Relaxed structures: amorphous Hf42Zr36Ti22 oxide

A learned potential made each cell by melting and quenching, and DFT then relaxed it at 0 K.

A cell of the glass, with its volume free (Hf14O66Ti7Zr12), relaxed in r2SCAN+rVV10:
99
Lattice="10.7032 0 0 0 10.7032 0 0 0 10.7032" pbc="T T T"
O 4.958 6.663 0.027
Hf 9.7 1.391 0.201
Zr 9.665 8.763 0.161
O 9.881 6.662 0.35
Zr 2.134 10.644 0.42
Zr 8.623 4.837 0.615
O 0.142 10.368 0.579
O 6.362 4.167 0.689
O 0.98 2.053 0.853
O 1.995 5.436 0.964
Zr 5.57 9.476 0.954
O 1.504 8.154 1.123
O 3.399 3.2 1.392
Hf 5.746 5.852 1.689
O 10.156 4.283 1.752
O 6.604 7.79 1.813
O 8.661 1.454 1.857
O 8.948 9.047 2.113
O 3.067 0.552 2.155
O 4.149 8.783 2.232
O 7.761 5.666 2.269
Ti 2.581 7.7 2.53
O 3.985 6.357 2.561
O 6.052 10.563 2.628
Zr 2.065 2.218 2.712
Hf 8.084 0.062 3.082
Hf 8.183 7.496 3.176
O 5.497 4.588 3.445
Ti 10.137 4.528 3.553
O 2.167 9.167 3.581
O 0.264 2.784 3.689
O 9.848 6.374 3.678
Zr 4.093 10.139 3.781
O 1.955 6.514 3.92
O 3.014 3.327 4.106
Zr 3.579 5.229 4.16
O 9.996 0.398 4.251
O 8.612 3.897 4.448
O 7.606 9.124 4.395
O 2.346 0.826 4.572
O 7.676 1.361 4.559
O 7.028 6.668 4.82
O 10.082 8.611 4.78
Hf 6.754 4.661 5.009
O 4.701 8.547 5.046
Hf 0.877 9.994 4.95
O 4.909 0.758 5.125
Hf 9.608 2.142 5.174
O 0.461 4.79 5.271
Hf 0.385 6.867 5.377
O 4.801 5.678 5.675
Hf 3.465 2.119 5.772
O 1.738 8.306 5.904
O 5.41 3.051 6.027
Ti 8.474 8.791 5.985
Ti 5.603 7.437 6.076
Zr 6.595 1.285 6.239
O 0.478 2.256 6.467
O 3.008 3.987 6.733
O 9.373 7.253 6.696
O 8.226 2.412 6.814
O 0.718 10.265 6.913
O 8.384 10.374 6.854
O 6.857 4.897 7.031
O 6.884 8.36 6.998
Hf 0.949 4.271 7.295
O 0.996 6.38 7.308
O 3.171 1.174 7.449
O 9.675 4.59 7.585
Zr 4.825 4.511 7.692
O 5.954 0.31 7.865
O 4.963 6.585 7.9
Hf 1.787 8.563 7.907
O 3.78 8.995 7.917
Ti 0.94 1.097 8.035
Hf 7.991 3.755 8.339
Hf 9.741 6.51 8.553
O 1.33 2.85 8.745
Zr 7.478 9.788 8.71
O 6.024 3.111 8.784
Hf 4.173 0.08 8.884
O 10.136 0.993 8.911
O 1.883 10.36 9.085
O 8.57 8.174 9.183
Ti 4.442 7.621 9.328
O 0.306 8.074 9.283
O 8.154 5.508 9.438
O 2.625 7.199 9.388
O 3.813 4.102 9.516
O 0.707 5.171 9.463
O 5.912 8.927 9.628
O 3.248 1.509 10.16
O 8.771 3.069 10.163
O 8.361 10.421 10.44
Zr 2.065 3.666 10.478
O 5.614 0.755 10.567
Ti 1.261 6.62 10.604
O 3.756 9.501 10.566
Zr 5.061 2.715 10.665

A cell of the glass, with its volume free (Hf14O68Ti8Zr12), relaxed in r2SCAN+rVV10:
102
Lattice="10.617 0 0 0 10.617 0 0 0 10.617" pbc="T T T"
O 8.369 4.532 0.336
O 8.432 7.268 0.284
O 10.2 9.575 0.39
O 4.792 1.053 0.55
O 1.793 4.386 0.691
Hf 3.833 4.688 0.745
Zr 10.494 5.109 0.722
O 3.515 6.759 0.667
O 0.546 7.17 0.72
Hf 6.852 1.184 0.763
Zr 10.359 0.999 0.91
O 6.027 7.208 0.9
O 1.69 1.762 0.985
Ti 3.241 0.991 1.603
Hf 7.407 5.812 1.594
O 6.522 9.719 1.591
O 3.256 9.818 1.715
O 5.631 4.722 1.829
Zr 4.537 8.292 1.897
Ti 0.053 8.582 1.872
O 8.611 0.728 2.045
O 3.722 3.034 2.075
O 9.382 5.768 2.384
O 10.387 2.781 2.515
O 0.668 10.239 2.509
O 6.518 1.949 2.626
O 9.039 8.61 2.656
Hf 1.816 3.175 3.124
O 4.138 6.743 3.205
O 1.864 5.12 3.277
O 2.542 1.165 3.442
Hf 5.432 3.441 3.424
O 7.215 6.991 3.38
Hf 7.368 9.435 3.424
Zr 8.603 2.262 3.516
O 7.636 4.091 3.538
O 0.57 7.483 3.476
O 5.476 8.821 3.95
Zr 9.301 6.893 4.055
Zr 2.342 6.796 4.233
O 2.719 8.951 4.205
Ti 1.479 10.347 4.2
O 3.656 3.33 4.481
O 7.767 0.437 4.614
O 10.366 0.989 4.599
O 5.643 5.045 4.703
Ti 5.563 6.838 4.666
O 8.42 8.573 5.118
O 1.299 3.009 5.185
O 4.752 0.741 5.363
O 0.355 9.237 5.357
O 6.344 2.729 5.454
O 8.956 2.893 5.464
O 9.296 5.514 5.571
Ti 9.536 10.23 5.557
Hf 7.428 4.486 5.731
O 4.005 7.183 5.72
Zr 4.065 9.472 5.797
O 2.335 0.243 5.953
Zr 3.401 2.206 6.048
O 1.477 6.062 6.024
O 6.837 6.623 6.086
Ti 10.589 2.37 6.227
Hf 6.61 0.922 6.398
O 5.967 9.504 6.6
O 8.237 10.199 6.983
O 10.357 0.611 7.061
O 4.078 4.051 7.071
Ti 2.879 5.496 7.17
Zr 7.595 8.189 7.183
Hf 10.503 5.535 7.32
O 1.792 2.14 7.538
O 9.945 3.617 7.619
O 9.376 7.225 7.599
O 5.059 1.616 7.81
O 7.175 4.273 7.816
O 3.58 9.65 7.819
O 7.97 1.759 7.9
Hf 1.627 10.554 7.995
O 1.677 4.665 8.193
O 3.109 6.891 8.213
O 0.869 8.835 8.524
Ti 9.018 0.399 8.617
Hf 5.383 3.57 8.648
O 6.369 7.686 8.751
O 8.589 9.179 9.089
Hf 4.597 0.121 9.269
Hf 8.521 3.344 9.296
O 0.204 0.867 9.378
O 10.27 5.75 9.376
O 2.72 0.777 9.515
Zr 1.697 2.772 9.538
Zr 4.495 7.174 9.526
Zr 10.14 7.849 9.588
O 6.639 10.6 9.644
O 5.09 5.266 9.731
O 3.662 3.284 9.842
O 6.588 2.803 10.073
O 8.663 1.43 10.289
O 10.421 3.225 10.275
Hf 7.043 8.659 10.434
O 4.739 9.004 10.368

A cell of the glass, with its volume free (Hf14O66Ti7Zr12), relaxed in r2SCAN+rVV10:
99
Lattice="10.7319 0 0 0 10.7319 0 0 0 10.7319" pbc="T T T"
O 4.066 0.617 0.336
O 2.531 2.812 0.312
Zr 5.761 7.425 0.465
Zr 5.946 0.067 0.698
Zr 2.083 0.937 0.789
O 7.131 1.793 0.842
Hf 6.919 3.833 0.915
Zr 3.562 4.853 0.919
Zr 1.164 7.652 0.915
Zr 9.879 10.298 0.913
O 3.8 7.084 1.049
O 4.851 3.047 1.143
O 1.657 5.528 1.292
O 2.287 9.413 1.339
O 5.615 5.411 1.381
O 5.437 9.098 1.796
O 10.325 8.559 2.038
O 7.906 10.437 2.035
O 8.197 4.832 2.115
O 7.23 7.358 2.133
O 0.396 0.62 2.182
O 8.924 2.401 2.706
Zr 3.587 8.573 2.688
O 5.503 0.872 2.834
O 2.823 1.613 2.794
O 3.443 4.288 2.948
Ti 7.393 1.624 2.97
Ti 4.399 2.571 2.96
Ti 7.425 8.916 3.04
O 6.391 3.336 3.074
Ti 1.592 5.226 3.117
O 1.906 7.365 3.064
O 0.815 3.547 3.255
Hf 6.537 5.67 3.291
O 10.626 5.916 3.398
O 4.856 7.033 3.643
Zr 9.459 4.157 3.749
Hf 1.018 1.549 3.835
Hf 10.621 7.929 4.045
O 8.863 8.943 4.199
O 3.723 9.835 4.28
O 8.186 5.942 4.352
O 6.429 9.159 4.499
O 1.006 9.421 4.67
O 7.235 1.247 4.845
O 10.225 2.23 4.859
Zr 5.374 0.061 5.044
O 4.632 2.237 4.987
O 5.589 4.975 5.026
O 2.268 5.483 4.996
Hf 4.064 6.312 5.334
O 8.142 3.651 5.364
O 1.93 1.041 5.573
O 10.29 4.769 5.76
Hf 6.235 3.248 5.986
O 9.881 7.448 5.974
Hf 2.325 9.779 6.082
O 3.303 7.983 6.227
Zr 8.97 1.761 6.303
Hf 8.278 8.873 6.274
Hf 8.466 5.735 6.351
Ti 1.164 5.04 6.454
O 9.475 10.603 6.531
O 7.23 7.258 6.646
O 4.163 0.171 6.668
Zr 3.215 2.13 6.84
O 1.78 3.509 7.021
O 6.566 9.973 6.963
O 7.026 4.688 7.346
O 4.233 5.828 7.265
O 7.233 2.053 7.385
O 4.806 3.233 7.533
O 1.399 6.455 7.57
O 1.085 9.392 7.707
O 9.653 1.812 8.233
O 9.16 8.776 8.187
O 9.459 5.842 8.252
Zr 3.263 7.399 8.318
Ti 5.511 10.045 8.438
Hf 5.597 5.118 8.645
Hf 10.71 7.53 8.649
O 3.926 9.249 8.565
Hf 10.252 10.528 8.588
O 2.971 1.497 8.658
Hf 7.857 1.977 9.341
O 5.884 0.926 9.373
O 4.976 6.923 9.384
O 6.239 3.414 9.702
O 3.921 4.499 9.711
Hf 4.269 2.422 9.827
O 1.851 7.466 9.759
O 8.644 0.192 10.018
Ti 8.962 5.422 9.964
O 6.204 9.21 10.059
O 7.201 5.906 10.161
O 10.59 8.995 10.229
O 0.498 0.61 10.321
O 8.708 3.619 10.317
O 10.243 6.523 10.565

A cell of the glass, with its volume free (Hf14O66Ti7Zr12), relaxed in r2SCAN+rVV10:
99
Lattice="10.4761 0 0 0 10.4761 0 0 0 10.4761" pbc="T T T"
Hf 4.66 1.112 0.399
O 7.565 6.216 0.352
Zr 7.73 1.681 0.695
O 10.448 7.124 0.793
O 5.904 2.846 0.883
O 2.608 7.95 0.85
O 3.392 2.945 1.053
O 1.643 0.816 1.162
Hf 9.373 8.838 1.277
O 8.69 3.463 1.354
O 6.186 0.503 1.611
O 5.799 7.981 1.552
O 0.735 3.796 1.655
O 5.678 5.175 1.715
O 8.685 0.205 1.757
O 3.91 10.206 1.777
Zr 1.263 5.898 1.887
Ti 1.656 2.148 2.289
Ti 4.325 4.106 2.432
O 3.251 5.541 2.429
Hf 7.096 6.495 2.425
Zr 2.196 9.252 2.553
O 8.73 7.558 2.775
Hf 5.555 9.519 2.94
O 10.399 1.836 3.001
O 0.096 9.392 2.955
Hf 9.47 3.632 3.281
O 1.474 7.368 3.303
O 7.659 4.681 3.419
O 10.356 5.429 3.371
O 3.038 2.876 3.513
O 3.812 8.444 3.631
Hf 9.296 0.281 3.743
O 2.028 0.509 3.708
O 7.328 10.104 3.987
O 5.053 4.61 4.076
O 6.213 7.44 4.058
O 4.951 0.588 4.288
Hf 4.14 6.548 4.461
O 8.246 2.093 4.559
Zr 10.302 7.121 4.57
Zr 3.253 1.393 4.875
O 2.632 5.365 5.055
O 0.127 3.315 5.183
Hf 6.79 4.442 5.22
O 9.021 8.466 5.409
Hf 6.586 0.792 5.487
O 8.405 5.924 5.453
O 10.085 0.38 5.607
O 1.094 8.392 5.847
O 5.868 2.735 5.925
O 5.725 5.995 6.064
Hf 7.273 7.629 6.059
Zr 1.614 4.33 6.293
O 0.247 5.895 6.346
O 3.781 7.393 6.274
O 6.194 9.355 6.316
O 3.104 10.363 6.477
Zr 9.552 2.139 6.57
O 2.655 2.427 6.607
O 8.047 3.735 6.795
Ti 2.57 8.667 6.891
Zr 10.081 9.377 7.122
O 7.768 1.112 7.171
Ti 9.211 5.21 7.274
O 5.253 0.849 7.409
O 7.729 6.396 7.72
O 10.382 3.657 7.779
Hf 4.575 6.142 7.841
O 8.146 8.809 7.765
Ti 3.474 1.285 7.872
O 2.96 4.824 7.858
O 10.425 0.785 8.019
Hf 6.431 2.589 8.014
O 1.396 9.226 8.204
O 5.854 4.538 8.302
Zr 6.425 9.743 8.412
O 10.096 7.579 8.47
O 3.108 7.541 8.663
O 5.746 7.679 8.683
O 4.391 2.546 9.043
O 9.349 5.381 9.201
Ti 8.42 7.194 9.242
O 2.722 0.624 9.331
O 7.795 3.236 9.494
O 6.587 1.027 9.555
O 1.382 2.795 9.646
Zr 1.264 7.694 9.669
Ti 0.799 0.758 9.755
Hf 2.926 4.063 9.767
O 4.842 9.749 9.8
O 4.455 5.673 9.999
Hf 10.034 3.673 10.118
O 8.015 8.74 10.247
O 9.703 1.654 10.274
Zr 6.42 4.631 10.341
O 1.591 5.494 10.266
Zr 4.504 7.88 10.461
O 0.366 9.519 10.458

A cell of the glass, with its volume free (Hf14O68Ti8Zr12), relaxed in r2SCAN+rVV10:
102
Lattice="10.5861 0 0 0 10.5861 0 0 0 10.5861" pbc="T T T"
Zr 1.381 5.364 0.239
O 3.702 7.383 0.595
Ti 0.164 2.475 0.701
O 3.238 3.993 0.679
O 5.399 2.259 0.772
O 5.33 5.269 0.774
O 7.535 6.653 0.781
Ti 2.96 2.085 0.935
O 10.351 4.269 1.056
O 2.119 8.963 1.051
O 8.498 9.372 1.071
O 10.518 6.8 1.29
Hf 7.494 2.766 1.566
O 5.737 8.423 1.571
O 9.307 1.883 1.712
O 3.341 0.591 2.028
O 1.442 2.313 2.106
Ti 3.822 8.764 2.101
O 7.058 0.821 2.155
Zr 0.506 8.466 2.247
O 0.238 10.471 2.181
O 1.874 5.442 2.258
Zr 3.889 5.07 2.373
Zr 7.5 7.831 2.425
O 8.535 4.089 2.731
Hf 5.17 1.25 2.763
Zr 8.919 0.196 2.877
O 3.859 2.945 2.872
Zr 10.362 5.281 2.97
O 6.314 3.155 3.117
O 3.819 7.284 3.114
O 6.057 5.913 3.362
O 9.11 8.791 3.432
O 2.053 9.177 3.517
O 4.899 9.866 3.461
Hf 1.605 0.669 3.63
O 8.563 6.318 3.584
Ti 7.222 4.587 3.974
O 0.35 7.199 4.042
O 3.869 5.026 4.413
O 6.781 8.211 4.383
O 10.33 0.702 4.527
O 0.227 4.27 4.613
O 7.782 0.315 4.681
O 5.204 1.375 4.812
Hf 4.884 6.9 4.804
O 2.417 1.932 4.967
Zr 4.097 3.134 5.007
Hf 8.885 7.473 5.234
Hf 5.956 10.087 5.262
Zr 1.508 8.303 5.401
O 6.003 3.977 5.454
O 8.33 4.662 5.547
O 2.925 6.932 5.594
O 2.12 10.248 5.67
O 4.921 8.564 6.103
O 10.084 8.939 6.11
Hf 9.149 0.231 6.151
Hf 10.141 4.286 6.432
O 7.464 6.823 6.541
O 10.147 6.389 6.595
Ti 2.798 0.896 6.833
O 9.105 2.237 6.754
O 5.067 6.09 6.758
O 7.313 9.584 6.834
O 3.577 2.714 6.967
Zr 6.806 4.824 7.052
O 1.553 4.711 7.282
O 4.675 0.343 7.418
O 1.809 8.046 7.456
Zr 3.12 6.344 7.568
Hf 6.172 7.951 7.591
O 1.261 1.834 7.667
O 8.629 4.367 8.095
O 9.373 0.084 8.239
O 6.221 3.171 8.278
Ti 2.363 3.384 8.289
Hf 0.068 7.401 8.366
O 2.318 10.408 8.386
Zr 8.197 2.308 8.61
O 4.31 7.66 8.713
O 3.699 4.717 8.782
Ti 0.659 0.486 9.029
O 6.532 5.998 8.952
O 8.756 7.726 8.978
Ti 5.037 0.698 9.176
O 7 0.758 9.407
O 10.344 5.722 9.415
O 1.89 6.803 9.425
O 6.478 8.748 9.45
O 3.762 2.142 9.533
O 0.448 9.203 9.521
Hf 2.675 8.76 9.69
Hf 8.261 9.581 9.687
O 9.801 1.899 9.761
O 1.303 3.535 9.832
Zr 8.424 5.62 9.904
Hf 5.13 3.799 9.982
O 4.252 10.06 10.182
O 7.567 3.724 10.383
Hf 5.559 7.168 10.536
O 1.493 1.127 10.55

A cell of the glass, with its volume free (Hf14O66Ti7Zr12), relaxed in r2SCAN+rVV10:
99
Lattice="10.5925 0 0 0 10.5925 0 0 0 10.5925" pbc="T T T"
O 2.65 2.533 0.04
Ti 9.821 0.033 0.078
O 2.832 5.604 0.23
Zr 8.277 7.637 0.261
O 10.063 1.94 0.443
O 8.068 0.561 0.462
Zr 6.895 4.705 0.473
Zr 0.839 6.096 0.528
Hf 3.706 7.509 0.454
O 1.428 0.271 0.598
O 4.986 4.132 0.714
O 9.972 8.9 0.671
O 0.415 4.072 0.761
O 1.736 7.902 0.921
O 5.295 8.714 0.91
Hf 6.225 10.537 1.169
O 9.538 6.354 1.415
O 4.106 0.83 1.496
Hf 1.24 2.255 1.535
O 6.846 6.493 1.47
O 6.435 2.02 1.654
O 7.578 9.047 1.84
O 8.235 4.012 1.882
Zr 8.497 1.938 2.029
Hf 4.596 2.766 2.202
Zr 1.075 9.46 2.161
O 9.925 0.173 2.34
O 4.158 6.878 2.373
O 2.654 3.478 2.489
O 1.097 5.747 2.699
Hf 9.813 4.925 2.84
Hf 5.953 7.867 2.762
O 2.911 9.308 2.837
O 10.256 2.836 2.98
O 5.578 9.922 3.141
Hf 3.054 5.388 3.162
O 1.658 1.077 3.275
O 4.933 4.415 3.443
Ti 3.926 0.088 3.464
O 7.817 0.798 3.608
Zr 8.7 9.516 3.588
O 7.797 7.639 3.772
O 0.057 8.727 3.935
O 4.684 1.888 3.991
Ti 0.601 1.956 4.613
O 8.875 5.326 4.559
O 5.461 7.785 4.841
O 7.271 3.098 4.911
O 0.586 3.735 5.096
O 2.89 5.61 5.061
O 3.739 10.43 5.227
Hf 5.291 3.611 5.258
O 9.594 1.669 5.514
Zr 7.434 6.837 5.543
O 8.109 9.751 5.566
Zr 7.493 1.133 5.744
Ti 0.594 8.216 5.731
O 2.358 8.35 5.683
Zr 9.017 3.795 5.978
Ti 4.179 8.49 6.048
O 1.591 1.316 6.073
O 5.933 5.354 6.093
O 3.448 3.205 6.172
O 9.262 7.583 6.283
Hf 1.862 4.686 6.478
O 5.646 1.883 6.563
O 0.828 6.533 6.716
O 0.039 9.637 6.735
Hf 3.631 1.198 6.763
O 8.168 5.466 7.136
O 8.023 2.628 7.341
O 4.693 9.923 7.307
O 10.387 4.343 7.434
O 4.489 7.358 7.38
O 6.931 7.836 7.392
Ti 0.667 0.668 7.647
O 7.329 0.27 7.736
Ti 9.83 6.272 7.743
Hf 8.591 9.178 7.66
Hf 6.119 5.962 8.096
O 2.324 0.345 8.261
O 2.592 4.754 8.28
O 0.412 2.198 8.521
Zr 6.516 2.002 8.606
O 4.205 2.031 8.719
O 5.638 4.125 8.797
O 9.446 7.718 8.854
Zr 5.431 8.897 8.872
O 9.833 10.495 8.865
Zr 9.924 3.52 9.535
O 10.397 5.559 9.475
O 7.366 8.967 9.613
Hf 3.693 3.981 9.653
O 7.574 5.974 9.652
O 5.08 6.838 9.659
O 3.529 9.149 9.795
O 5.505 0.329 9.865
O 7.895 3.161 9.883
Hf 3.355 0.593 10.076
